Relaxed structures from a DFT study of these cases:
- bis(ethylcyclopentadienyl)ruthenium adsorbed on a full inhibitor layer of bis(dimethylamino)dimethylsilane (bound by SiMe2(NMe2)2 + H* → SiC4H12N* + C2H7N; 3.1 per nm²) on amorphous Ta2O5 with 4.7 OH per nm²
- the reaction O-[C4H12NSi]* + Ru(EtCp)2 → O-Ru(EtCp)* + [C4H12NSi]EtCp (Ru(EtCp)2 = bis(ethylcyclopentadienyl)ruthenium) at a full inhibitor layer of bis(dimethylamino)dimethylsilane (bound by SiMe2(NMe2)2 + H* → SiC4H12N* + C2H7N; 3.1 per nm²) on amorphous Ta2O5 with 4.7 OH per nm²
- the reaction O-H* + Ru(EtCp)2 → O-Ru(EtCp)* + EtCpH (Ru(EtCp)2 = bis(ethylcyclopentadienyl)ruthenium) at a full inhibitor layer of bis(dimethylamino)dimethylsilane (bound by SiMe2(NMe2)2 + H* → SiC4H12N* + C2H7N; 3.1 per nm²) on amorphous Ta2O5 with 4.7 OH per nm²
- bis(ethylcyclopentadienyl)ruthenium adsorbed on a full inhibitor layer of bis(dimethylamino)dimethylsilane (bound by SiMe2(NMe2)2 + H* → SiC4H12N* + C2H7N; 3.1 per nm²), less one molecule per cell, on amorphous Ta2O5 with 4.7 OH per nm²
- the reaction O-[C4H12NSi]* + Ru(EtCp)2 → O-Ru(EtCp)* + [C4H12NSi]EtCp (Ru(EtCp)2 = bis(ethylcyclopentadienyl)ruthenium) at a full inhibitor layer of bis(dimethylamino)dimethylsilane (bound by SiMe2(NMe2)2 + H* → SiC4H12N* + C2H7N; 3.1 per nm²), less one molecule per cell, on amorphous Ta2O5 with 4.7 OH per nm²
- the reaction O-H* + Ru(EtCp)2 → O-Ru(EtCp)* + EtCpH (Ru(EtCp)2 = bis(ethylcyclopentadienyl)ruthenium) at a full inhibitor layer of bis(dimethylamino)dimethylsilane (bound by SiMe2(NMe2)2 + H* → SiC4H12N* + C2H7N; 3.1 per nm²), less one molecule per cell, on amorphous Ta2O5 with 4.7 OH per nm²

They can include metastable forms and reference structures, such as a clean host or a free molecule. Learned potentials proposed many of the starting structures, and made any amorphous part.

A slab (C26H63N3O66RuSi3Ta24), relaxed in r2SCAN+rVV10 with the first 49 atoms held:
186
Lattice="11.1278 0 0 -0.443 11.4116 0 0 0 32.5" pbc="T T F"
H 3.724 9.519 6
H 2.882 7.387 6.176
O 2.842 9.295 6.318
O 2.924 6.495 6.567
H 0.595 9.244 6.573
H 1.854 0.684 7.546
O 0.745 9.534 7.479
H 6.773 5.905 7.679
O 9.882 7.999 7.74
O 7.698 6.181 7.752
O 4.599 10.291 7.785
O 2.536 0.328 8.125
O 4.84 5.154 8.054
Ta 2.679 9.712 8.248
Ta 3.183 6.081 8.387
O 7.596 0.341 8.471
O 9.711 10.951 8.577
H 5.228 4.593 8.747
O 1.61 5.16 8.701
O 10.525 2.332 8.774
O 10.202 5.142 8.752
Ta 9.133 6.652 8.841
O 3.209 7.957 8.753
Ta 5.841 0.005 9.033
O 1.934 2.64 8.963
Ta 10.502 9.309 9.037
O 4.866 1.625 9.154
Ta 9.224 1.087 9.33
Ta 0.371 3.85 9.551
O 7.918 2.576 9.663
O 1.227 9.525 9.707
Ta 3.028 1.444 9.814
O 8.508 8.423 9.819
O 3.427 10.754 9.916
O -0.254 7.551 10.129
O 3.652 5.793 10.381
O 8.093 5.995 10.474
O 5.946 4.169 10.618
O 5.814 10.594 10.649
Ta 7.89 4.029 10.814
O 9.86 3.814 10.904
O 9.649 0.663 11.041
O 5.704 8.032 10.97
O 10.435 9.963 11.014
O 1.763 1.004 11.234
O 3.557 2.826 11.165
O 1.224 3.877 11.188
Ta 7.494 7.897 11.373
O 2.809 8.551 11.393
Ta 4.335 4.617 11.547
Ta 0.816 8.461 11.535
Ta 4.379 9.509 11.628
Ta 0.229 0.006 12.218
O 1.297 6.746 12.382
O -0.045 2.028 12.546
O 7.738 9.39 12.473
O 3.8 11.213 12.533
O 8.004 3.525 12.588
Ta 1.945 2.713 12.713
O 1.016 10.003 12.698
O 10.308 8.076 12.776
O 2.932 4.606 12.944
O 5.378 5.553 12.856
Ta 10.051 3.598 12.974
O 9.971 5.44 12.957
O 7.721 6.828 12.997
O 4.757 8.939 13.359
O 9.712 11.106 13.69
O 1.627 0.871 13.751
O 3.522 2.329 13.77
O 0.791 3.922 13.814
Ta 1.749 5.878 13.952
Ta 3.483 0.371 14.099
Ta 9.657 6.983 14.102
Ta 8.204 10.165 14.187
O 6.735 11.309 14.2
Ta 6.498 5.947 14.314
O 2.948 7.148 14.512
O 9.417 3.144 14.729
O 0.166 6.536 14.95
O 8.669 8.455 14.944
O 2.879 10.081 14.997
O 8.319 5.658 15.144
O 6.251 4.241 15.167
O 5.594 7.159 15.292
Ta 4.096 8.62 15.254
H 3.139 3.959 15.361
O 4.824 0.807 15.469
O 2.61 4.715 15.659
Ta 7.957 3.652 15.808
H -0.085 9.589 16.013
O 5.46 9.736 15.973
H 0.009 11.35 15.979
Ta 6.482 0.158 16.071
O 7.361 1.956 16.193
O 8.084 10.752 16.201
H 3.042 5.13 16.513
C -0.211 10.49 16.618
O 3.435 8.119 16.991
H 0.67 6.384 17.232
H 7.329 8.49 17.218
H 0.557 10.464 17.399
Si 9.234 10.663 17.405
O 8.418 4.192 17.565
H 5.344 4.675 17.552
H 5.392 6.442 17.575
H 10.059 1.662 17.726
H 3.435 1.245 17.824
H 8.719 5.09 17.753
H 8.517 7.335 17.854
H 0.5 8.01 17.874
O 6.271 0.169 17.971
N 3.497 5.601 17.965
C 4.962 5.565 18.059
C 0.961 7.036 18.058
C 7.941 8.249 18.086
Si 2.799 7.218 18.184
C 9.675 0.855 18.357
H 3.285 3.555 18.41
N 8.81 9.35 18.435
H 2.812 11.021 18.452
C 3.557 0.627 18.719
H 8.672 1.135 18.681
H 1.822 4.52 18.653
C 2.907 4.52 18.76
H 5.855 3.02 18.865
H 7.27 8.01 18.925
H 0.542 6.636 18.984
H 5.295 5.529 19.104
Si 5.346 0.628 19.246
H 10.321 0.801 19.238
H 10.277 3.961 19.351
H 2.868 1.007 19.478
C 5.913 2.343 19.72
H 10.02 8.137 19.674
C 9.543 9.124 19.665
H 3.162 4.608 19.825
C 3.303 7.917 19.83
H 10.329 9.873 19.799
H 4.372 8.142 19.866
H 7.026 10.313 19.861
H 7.87 4.952 19.997
H 2.775 8.855 20.022
H 6.955 2.342 20.052
C 10.069 4.604 20.193
H 5.307 2.769 20.525
C 8.787 5.136 20.536
H 8.883 9.176 20.543
N 5.116 10.882 20.501
H 3.06 7.229 20.646
C 6.393 10.253 20.748
H 6.237 6.476 20.973
H 6.254 9.189 20.992
H 8.868 1.146 21.205
H 0.933 4.83 21.196
C -0.122 5.058 21.171
H 3.281 11.307 21.428
H 6.928 10.708 21.598
C 8.92 5.918 21.729
C 4.253 10.867 21.661
C 6.434 6.281 22.03
H 4.076 9.835 21.994
C 9.001 1.713 22.113
Ru 9.486 3.839 22.144
C 10.298 5.863 22.116
H 6.293 5.211 22.203
H 7.976 7.771 22.155
C 7.846 6.711 22.408
H 5.125 0.006 22.513
H 0.063 1.5 22.528
H 6.938 2.461 22.553
H 5.689 6.83 22.608
C 10.231 1.904 22.811
C 7.982 2.415 22.826
H 10.729 6.361 22.972
H 7.981 6.643 23.491
C 9.967 2.723 23.952
C 8.571 3.045 23.969
H 7.012 4.362 24.532
H 10.698 3.043 24.678
C 7.838 3.828 25.012
H 9.244 5.472 25.09
H 7.375 3.13 25.72
C 8.716 4.809 25.778
H 9.466 4.287 26.375
H 8.119 5.419 26.457

A slab (C26H63N3O66RuSi3Ta24), relaxed in r2SCAN+rVV10 with the first 49 atoms held:
186
Lattice="11.1278 0 0 -0.443 11.4116 0 0 0 32.5" pbc="T T F"
H 3.724 9.519 6
H 2.882 7.387 6.176
O 2.842 9.295 6.318
O 2.924 6.495 6.567
H 0.595 9.244 6.573
H 1.854 0.684 7.546
O 0.745 9.534 7.479
H 6.773 5.905 7.679
O 9.882 7.999 7.74
O 7.698 6.181 7.752
O 4.599 10.291 7.785
O 2.536 0.328 8.125
O 4.84 5.154 8.054
Ta 2.679 9.712 8.248
Ta 3.183 6.081 8.387
O 7.596 0.341 8.471
O 9.711 10.951 8.577
H 5.228 4.593 8.747
O 1.61 5.16 8.701
O 10.525 2.332 8.774
O 10.202 5.142 8.752
Ta 9.133 6.652 8.841
O 3.209 7.957 8.753
Ta 5.841 0.005 9.033
O 1.934 2.64 8.963
Ta 10.502 9.309 9.037
O 4.866 1.625 9.154
Ta 9.224 1.087 9.33
Ta 0.371 3.85 9.551
O 7.918 2.576 9.663
O 1.227 9.525 9.707
Ta 3.028 1.444 9.814
O 8.508 8.423 9.819
O 3.427 10.754 9.916
O -0.254 7.551 10.129
O 3.652 5.793 10.381
O 8.093 5.995 10.474
O 5.946 4.169 10.618
O 5.814 10.594 10.649
Ta 7.89 4.029 10.814
O 9.86 3.814 10.904
O 9.649 0.663 11.041
O 5.704 8.032 10.97
O 10.435 9.963 11.014
O 1.763 1.004 11.234
O 3.557 2.826 11.165
O 1.224 3.877 11.188
Ta 7.494 7.897 11.373
O 2.809 8.551 11.393
Ta 4.335 4.614 11.547
Ta 0.816 8.459 11.533
Ta 4.378 9.511 11.626
Ta 0.232 0.005 12.217
O 1.293 6.745 12.374
O 7.733 9.394 12.471
O 3.805 11.22 12.533
O -0.047 2.027 12.551
O 8.002 3.515 12.585
Ta 1.94 2.717 12.714
O 1.012 9.998 12.702
O 10.301 8.073 12.767
O 2.924 4.613 12.934
O 5.379 5.529 12.872
Ta 10.043 3.594 12.979
O 9.956 5.436 12.956
O 7.71 6.827 13.001
O 4.759 8.945 13.358
O 1.636 0.874 13.749
O 9.714 11.107 13.69
O 3.522 2.345 13.773
O 0.784 3.926 13.812
Ta 1.751 5.885 13.949
Ta 3.496 0.388 14.1
Ta 9.651 6.983 14.095
Ta 8.204 10.169 14.182
O 6.744 11.328 14.206
Ta 6.495 5.941 14.328
O 2.935 7.172 14.506
O 9.406 3.151 14.737
O 0.162 6.537 14.94
O 8.67 8.459 14.936
O 2.885 10.098 14.993
O 6.261 4.241 15.201
O 8.319 5.664 15.157
H 3.157 3.974 15.338
O 5.582 7.155 15.297
Ta 4.095 8.632 15.251
O 4.839 0.821 15.472
O 2.634 4.738 15.627
Ta 7.968 3.66 15.843
H -0.071 9.596 15.964
O 5.465 9.743 15.965
H 0.004 11.357 15.976
Ta 6.492 0.167 16.077
O 7.381 1.96 16.233
O 8.086 10.739 16.201
H 3.059 5.167 16.492
C -0.204 10.479 16.594
O 3.413 8.152 16.987
H 7.386 8.402 17.14
H 0.632 6.412 17.178
H 0.569 10.441 17.369
Si 9.245 10.616 17.395
O 8.468 4.214 17.593
H 5.311 4.687 17.596
H 5.366 6.452 17.646
H 8.718 5.133 17.749
H 8.609 7.266 17.734
H 9.977 1.608 17.754
N 3.448 5.622 17.919
H 0.439 8.015 17.871
O 6.267 0.149 17.977
H 3.181 1.059 18.014
C 0.917 7.045 18.019
C 8.003 8.152 18.002
C 4.906 5.571 18.095
Si 2.755 7.237 18.158
H 2.976 10.728 18.179
H 3.174 3.568 18.3
C 9.674 0.773 18.394
N 8.837 9.267 18.389
H 1.715 4.547 18.454
C 2.787 4.531 18.644
C 3.508 0.274 18.702
H 8.684 0.999 18.794
H 7.34 7.865 18.829
H 5.233 2.958 18.9
H 0.519 6.604 18.938
Si 5.283 0.512 19.237
H 10.375 0.741 19.233
H 5.182 5.52 19.156
H 10.134 3.473 19.38
H 2.815 0.26 19.549
H 10.059 8.079 19.638
C 9.539 9.044 19.636
C 5.595 2.295 19.687
H 2.948 4.593 19.726
H 6.949 10.067 19.694
H 6.665 2.491 19.801
C 3.233 7.919 19.819
H 10.292 9.819 19.806
H 4.301 8.144 19.869
H 2.7 8.854 20.015
H 1.26 2.204 20.169
C 10.691 3.665 20.285
H 8.853 9.048 20.495
N 5.21 10.863 20.535
H 5.095 2.578 20.618
H 2.983 7.219 20.622
C 6.383 10.03 20.625
C 0.747 2.986 20.712
H 6.113 8.981 20.824
C 10.366 4.637 21.279
H 9.522 5.31 21.253
H 7.04 10.349 21.447
H 7.672 1.539 21.492
H 9.328 11.279 21.451
H 3.845 4.306 21.636
H 4.027 0.161 21.66
C 4.46 10.928 21.767
H 1.408 0.079 21.87
C 1.16 3.53 21.973
H 4.098 9.933 22.065
C 9.566 0.596 22.219
C 8.452 1.488 22.236
Ru 10.308 2.646 22.182
H 0.087 10 22.219
C 0.217 4.554 22.316
H 2.735 2.181 22.435
H 5.067 11.322 22.596
C 3.499 4.193 22.664
C 0.716 10.777 22.66
C 2.375 3.16 22.766
H 3.159 5.171 23.01
H 1.638 10.301 22.998
H 0.246 5.159 23.211
H 4.356 3.897 23.273
C 10.357 0.826 23.391
C 8.547 2.283 23.418
H 7.854 3.052 23.723
C 0.447 0.066 23.81
H 2.094 3.045 23.818
C 9.719 1.875 24.128
H 1.136 0.749 24.316
H -0.286 10.731 24.561
H 10.066 2.282 25.066

A slab (C12H45N3O66Si3Ta24), relaxed in r2SCAN+rVV10 with the first 49 atoms held:
153
Lattice="11.1278 0 0 -0.443 11.4116 0 0 0 30" pbc="T T F"
H 3.724 9.519 6
H 2.882 7.387 6.176
O 2.842 9.295 6.318
O 2.924 6.495 6.567
H 0.595 9.244 6.573
H 1.854 0.684 7.546
O 0.745 9.534 7.479
H 6.773 5.905 7.679
O 9.882 7.999 7.74
O 7.698 6.181 7.752
O 4.599 10.291 7.785
O 2.536 0.328 8.125
O 4.84 5.154 8.054
Ta 2.679 9.712 8.248
Ta 3.183 6.081 8.387
O 7.596 0.341 8.471
O 9.711 10.951 8.577
H 5.228 4.593 8.747
O 1.61 5.16 8.701
O 10.525 2.332 8.774
O 10.202 5.142 8.752
Ta 9.133 6.652 8.841
O 3.209 7.957 8.753
Ta 5.841 0.005 9.033
O 1.934 2.64 8.963
Ta 10.502 9.309 9.037
O 4.866 1.625 9.154
Ta 9.224 1.087 9.33
Ta 0.371 3.85 9.551
O 7.918 2.576 9.663
O 1.227 9.525 9.707
Ta 3.028 1.444 9.814
O 8.508 8.423 9.819
O 3.427 10.754 9.916
O -0.254 7.551 10.129
O 3.652 5.793 10.381
O 8.093 5.995 10.474
O 5.946 4.169 10.618
O 5.814 10.594 10.649
Ta 7.89 4.029 10.814
O 9.86 3.814 10.904
O 9.649 0.663 11.041
O 5.704 8.032 10.97
O 10.435 9.963 11.014
O 1.763 1.004 11.234
O 3.557 2.826 11.165
O 1.224 3.877 11.188
Ta 7.494 7.897 11.373
O 2.809 8.551 11.393
Ta 4.335 4.615 11.547
Ta 0.816 8.461 11.534
Ta 4.38 9.508 11.627
Ta 0.229 0.007 12.217
O 1.295 6.744 12.378
O -0.048 2.029 12.548
O 7.737 9.391 12.472
O 3.798 11.215 12.532
O 8.003 3.523 12.588
Ta 1.94 2.714 12.712
O 1.015 10.002 12.699
O 10.307 8.077 12.773
O 2.929 4.609 12.939
O 5.381 5.539 12.863
Ta 10.046 3.598 12.98
O 9.967 5.44 12.958
O 7.719 6.828 12.999
O 4.758 8.943 13.359
O 1.625 0.871 13.75
O 9.711 11.108 13.69
O 3.516 2.333 13.771
O 0.789 3.924 13.814
Ta 1.752 5.881 13.949
Ta 3.483 0.373 14.096
Ta 9.657 6.986 14.101
Ta 8.202 10.168 14.184
O 6.732 11.313 14.197
Ta 6.5 5.944 14.319
O 2.948 7.155 14.503
O 9.416 3.157 14.738
O 0.167 6.54 14.947
O 8.669 8.458 14.942
O 2.88 10.087 15.001
O 6.259 4.246 15.188
O 8.322 5.664 15.152
H 3.146 3.95 15.336
O 5.595 7.161 15.29
Ta 4.098 8.624 15.253
O 4.828 0.815 15.46
O 2.632 4.713 15.642
Ta 7.965 3.663 15.833
H -0.102 9.543 16.014
O 5.456 9.743 15.976
H 0.015 11.301 15.959
Ta 6.482 0.17 16.069
O 7.371 1.962 16.205
O 8.08 10.757 16.196
H 3.081 5.117 16.491
C -0.216 10.452 16.609
O 3.433 8.102 16.983
H 0.695 6.309 17.231
H 7.301 8.505 17.21
H 0.553 10.427 17.388
Si 9.234 10.659 17.397
O 8.431 4.211 17.59
H 5.396 4.653 17.614
H 5.428 6.42 17.577
H 10.091 1.653 17.729
H 3.362 1.164 17.803
H 8.667 5.13 17.76
H 8.532 7.359 17.769
H 0.505 7.937 17.863
O 6.247 0.182 17.965
N 3.534 5.576 17.952
C 4.997 5.556 18.082
C 0.98 6.971 18.05
C 7.937 8.248 18.055
Si 2.819 7.183 18.174
H 2.829 10.895 18.314
C 9.695 0.845 18.351
H 3.358 3.529 18.403
N 8.782 9.358 18.433
H 1.859 4.449 18.564
C 3.499 0.496 18.659
H 8.693 1.132 18.675
C 2.935 4.484 18.728
H 7.293 7.96 18.897
H 5.781 2.986 18.995
H 0.574 6.57 18.982
H 5.309 5.559 19.135
Si 5.273 0.56 19.231
H 10.334 0.776 19.236
H 2.766 0.779 19.417
H 10.065 8.169 19.621
C 9.518 9.119 19.656
C 5.774 2.262 19.81
H 3.132 4.584 19.804
C 3.314 7.893 19.817
H 4.355 8.221 19.814
H 10.247 9.912 19.837
H 7.028 10.343 19.84
H 2.71 8.774 20.046
H 6.788 2.231 20.22
H 8.847 9.079 20.525
N 5.077 10.787 20.458
H 5.11 2.639 20.593
H 3.17 7.173 20.627
C 6.418 10.322 20.745
H 6.388 9.286 21.109
H 3.21 11.081 21.373
H 6.918 10.923 21.522
C 4.223 10.764 21.626
H 4.16 9.747 22.031
H 5.035 0.005 22.435

A slab (C12H45N3O66Si3Ta24), relaxed in r2SCAN+rVV10 with the first 49 atoms held:
153
Lattice="11.1278 0 0 -0.443 11.4116 0 0 0 30" pbc="T T F"
H 3.724 9.519 6
H 2.882 7.387 6.176
O 2.842 9.295 6.318
O 2.924 6.495 6.567
H 0.595 9.244 6.573
H 1.854 0.684 7.546
O 0.745 9.534 7.479
H 6.773 5.905 7.679
O 9.882 7.999 7.74
O 7.698 6.181 7.752
O 4.599 10.291 7.785
O 2.536 0.328 8.125
O 4.84 5.154 8.054
Ta 2.679 9.712 8.248
Ta 3.183 6.081 8.387
O 7.596 0.341 8.471
O 9.711 10.951 8.577
H 5.228 4.593 8.747
O 1.61 5.16 8.701
O 10.525 2.332 8.774
O 10.202 5.142 8.752
Ta 9.133 6.652 8.841
O 3.209 7.957 8.753
Ta 5.841 0.005 9.033
O 1.934 2.64 8.963
Ta 10.502 9.309 9.037
O 4.866 1.625 9.154
Ta 9.224 1.087 9.33
Ta 0.371 3.85 9.551
O 7.918 2.576 9.663
O 1.227 9.525 9.707
Ta 3.028 1.444 9.814
O 8.508 8.423 9.819
O 3.427 10.754 9.916
O -0.254 7.551 10.129
O 3.652 5.793 10.381
O 8.093 5.995 10.474
O 5.946 4.169 10.618
O 5.814 10.594 10.649
Ta 7.89 4.029 10.814
O 9.86 3.814 10.904
O 9.649 0.663 11.041
O 5.704 8.032 10.97
O 10.435 9.963 11.014
O 1.763 1.004 11.234
O 3.557 2.826 11.165
O 1.224 3.877 11.188
Ta 7.494 7.897 11.373
O 2.809 8.551 11.393
Ta 4.335 4.615 11.547
Ta 0.816 8.461 11.535
Ta 4.379 9.51 11.624
Ta 0.228 0.009 12.216
O 1.294 6.744 12.379
O -0.049 2.031 12.545
O 7.742 9.394 12.465
O 3.794 11.217 12.526
O 8.004 3.527 12.59
Ta 1.939 2.717 12.712
O 1.016 10.005 12.696
O 10.309 8.078 12.779
O 2.93 4.609 12.941
O 5.38 5.539 12.866
Ta 10.047 3.599 12.981
O 9.969 5.443 12.96
O 7.718 6.831 13
O 4.759 8.951 13.357
O 9.715 11.107 13.691
O 1.618 0.874 13.75
O 3.515 2.332 13.766
O 0.791 3.925 13.817
Ta 1.751 5.882 13.95
Ta 3.473 0.372 14.09
Ta 9.659 6.985 14.106
Ta 8.205 10.164 14.179
O 6.727 11.304 14.182
Ta 6.494 5.951 14.324
O 2.949 7.158 14.498
O 9.427 3.151 14.739
O 0.171 6.542 14.948
O 8.666 8.459 14.941
O 2.87 10.086 14.993
O 8.322 5.656 15.144
O 6.245 4.271 15.217
Ta 4.09 8.627 15.248
H 3.163 3.97 15.349
O 5.594 7.178 15.288
O 4.813 0.817 15.458
O 2.639 4.728 15.653
Ta 7.972 3.677 15.822
Ta 6.475 0.172 16.04
H -0.096 9.574 16.036
O 5.444 9.754 15.975
H 0.005 11.335 16.007
O 7.36 1.972 16.137
O 8.077 10.762 16.186
H 3.087 5.14 16.498
C -0.224 10.474 16.642
O 3.423 8.12 16.978
H 7.244 8.546 17.188
H 0.685 6.335 17.261
H 0.537 10.443 17.429
Si 9.208 10.643 17.401
O 8.442 4.164 17.594
H 5.421 4.712 17.616
H 5.436 6.477 17.595
H 10.03 1.644 17.73
H 3.442 1.275 17.804
O 6.287 0.21 17.949
H 8.283 7.321 17.938
H 0.501 7.956 17.908
N 3.548 5.608 17.962
C 5.011 5.606 18.092
C 0.984 6.992 18.08
C 7.796 8.296 18.091
Si 2.821 7.21 18.182
H 8.455 3.519 18.309
C 9.638 0.838 18.358
H 3.397 3.562 18.419
N 8.761 9.33 18.411
H 2.826 11.044 18.409
H 1.887 4.465 18.581
C 3.564 0.647 18.69
H 8.62 1.086 18.666
C 2.964 4.512 18.742
H 5.972 3.035 18.917
H 7.07 8.182 18.91
H 0.588 6.583 19.013
H 5.323 5.608 19.144
Si 5.35 0.64 19.221
H 10.265 0.781 19.252
H 2.874 1.012 19.454
H 9.941 8.061 19.614
C 9.498 9.064 19.629
C 5.941 2.334 19.754
H 3.161 4.618 19.818
C 3.333 7.945 19.81
H 4.382 8.248 19.802
H 10.313 9.781 19.761
H 7.078 10.42 19.887
H 2.748 8.845 20.017
H 6.952 2.257 20.166
H 5.307 2.771 20.53
H 8.854 9.125 20.517
N 5.123 10.888 20.47
H 3.171 7.249 20.638
C 6.455 10.415 20.783
H 6.412 9.384 21.158
H 3.243 11.207 21.35
C 4.243 10.863 21.619
H 6.951 11.021 21.56
H 4.147 9.841 22.005
H 5.052 0.082 22.446

A slab (C26H63N3O66RuSi3Ta24), relaxed in r2SCAN+rVV10 with the first 49 atoms held:
186
Lattice="11.1278 0 0 -0.443 11.4116 0 0 0 32.5" pbc="T T F"
H 3.724 9.519 6
H 2.882 7.387 6.176
O 2.842 9.295 6.318
O 2.924 6.495 6.567
H 0.595 9.244 6.573
H 1.854 0.684 7.546
O 0.745 9.534 7.479
H 6.773 5.905 7.679
O 9.882 7.999 7.74
O 7.698 6.181 7.752
O 4.599 10.291 7.785
O 2.536 0.328 8.125
O 4.84 5.154 8.054
Ta 2.679 9.712 8.248
Ta 3.183 6.081 8.387
O 7.596 0.341 8.471
O 9.711 10.951 8.577
H 5.228 4.593 8.747
O 1.61 5.16 8.701
O 10.525 2.332 8.774
O 10.202 5.142 8.752
Ta 9.133 6.652 8.841
O 3.209 7.957 8.753
Ta 5.841 0.005 9.033
O 1.934 2.64 8.963
Ta 10.502 9.309 9.037
O 4.866 1.625 9.154
Ta 9.224 1.087 9.33
Ta 0.371 3.85 9.551
O 7.918 2.576 9.663
O 1.227 9.525 9.707
Ta 3.028 1.444 9.814
O 8.508 8.423 9.819
O 3.427 10.754 9.916
O -0.254 7.551 10.129
O 3.652 5.793 10.381
O 8.093 5.995 10.474
O 5.946 4.169 10.618
O 5.814 10.594 10.649
Ta 7.89 4.029 10.814
O 9.86 3.814 10.904
O 9.649 0.663 11.041
O 5.704 8.032 10.97
O 10.435 9.963 11.014
O 1.763 1.004 11.234
O 3.557 2.826 11.165
O 1.224 3.877 11.188
Ta 7.494 7.897 11.373
O 2.809 8.551 11.393
Ta 4.331 4.606 11.546
Ta 0.813 8.479 11.531
Ta 4.381 9.513 11.598
Ta 0.222 0.026 12.213
O 1.287 6.754 12.379
O 7.753 9.406 12.43
O 3.78 11.228 12.476
O -0.07 2.052 12.565
O 8 3.533 12.604
Ta 1.92 2.741 12.726
O 1.021 10.022 12.691
O 10.315 8.094 12.786
O 9.988 5.444 12.949
O 5.401 5.478 12.877
Ta 10.011 3.601 13.044
O 2.933 4.627 12.963
O 7.726 6.814 12.98
O 4.789 8.995 13.337
O 9.72 11.098 13.693
O 1.599 0.884 13.751
O 3.503 2.332 13.756
O 0.806 3.939 13.855
Ta 1.744 5.913 13.943
Ta 3.463 0.367 14.041
Ta 9.651 6.98 14.091
O 6.727 11.287 14.148
Ta 8.197 10.15 14.153
Ta 6.511 5.925 14.326
O 2.961 7.172 14.487
O 9.448 3.227 14.817
O 8.599 8.43 14.904
O 0.162 6.54 14.963
O 2.886 10.099 14.974
O 8.337 5.67 15.143
O 5.616 7.209 15.213
Ta 4.136 8.654 15.21
O 4.86 0.818 15.341
O 6.221 4.332 15.346
H 3.267 4.081 15.476
H -0.017 9.727 15.515
O 2.664 4.782 15.773
Ta 6.495 0.215 16.005
Ta 7.958 3.719 15.951
O 5.48 9.761 15.982
O 7.397 1.936 16.15
H 10.99 1.265 16.192
O 8.125 10.758 16.159
H 3.117 5.254 16.497
C -0.326 9.581 16.554
H 10.544 8.53 16.692
H 3.932 2.444 16.907
O 3.5 8.119 16.943
H 0.344 3.718 17.089
Si 9.462 10.736 17.146
C 10.64 1.024 17.202
H 0.563 9.781 17.16
H 2.537 0.349 17.286
H 5.653 6.59 17.26
H 10.095 6.016 17.354
H 9.932 1.793 17.505
O 8.275 4.171 17.663
H 2.887 10.271 17.745
O 5.971 0.333 17.882
H 0.378 1.074 17.869
H 7.39 8.974 17.866
C 4.17 2.567 17.967
H 4.976 3.293 18.03
C 0.185 4.26 18.007
H 5.901 5.067 18.107
C 10.622 5.508 18.147
C 2.638 11.27 18.097
C 5.522 6.082 18.213
H 3.287 2.993 18.451
H 1.052 7.482 18.476
Si 3.498 7.72 18.512
Si 4.589 0.854 18.584
N 4.103 6.079 18.586
H 8.717 8.089 18.641
C 8.087 8.994 18.706
N 8.871 10.22 18.694
H 8.224 1.355 18.889
H 6.158 6.598 18.947
H 5.333 9.348 18.884
H 1.945 11.173 18.94
H 6.679 3.48 19.051
C 1.781 7.885 19.174
C 0.625 3.895 19.309
H 1.572 8.95 19.294
Ru 9.577 4.039 19.364
C 10.647 5.917 19.501
C 4.605 8.833 19.512
C 8.265 2.141 19.629
H 1.171 2.997 19.558
H 7.507 8.926 19.633
H 10.436 11.141 19.749
C 9.764 10.283 19.832
H 4.416 4.458 19.892
C 3.891 5.415 19.867
H 10.241 6.836 19.894
H 10.394 9.382 19.924
C 7.115 3.058 19.951
H 2.828 5.219 20.009
H 4.008 9.6 20.007
H 1.647 7.412 20.148
C 0.241 4.922 20.244
H 6.284 11.266 20.241
N 4.842 0.755 20.295
H 5.151 8.285 20.286
H 6.304 2.551 20.492
H 2.951 1.583 20.642
C 9.252 2.256 20.61
H 6.718 5.872 20.594
H 4.252 6.003 20.73
H 10.086 1.588 20.769
C 7.839 4.083 20.788
H 9.197 10.385 20.767
C 5.971 0.155 20.967
C 3.791 1.154 21.195
C 8.983 3.46 21.345
C 7.154 5.269 21.389
H 5.231 10.678 21.541
H 6.438 0.858 21.675
C 0.66 5.051 21.675
H 1.41 5.851 21.725
H 8.876 6.54 21.713
H 3.402 0.307 21.782
H 2.181 3.514 21.759
H 4.136 1.916 21.913
H 6.297 4.901 21.973
H 0.575 2.937 22.195
H 9.553 3.815 22.189
C 1.258 3.785 22.273
H -0.18 5.411 22.274
C 8.023 6.153 22.272
H 7.452 7.006 22.641
H 8.404 5.613 23.142
H 1.498 3.93 23.327
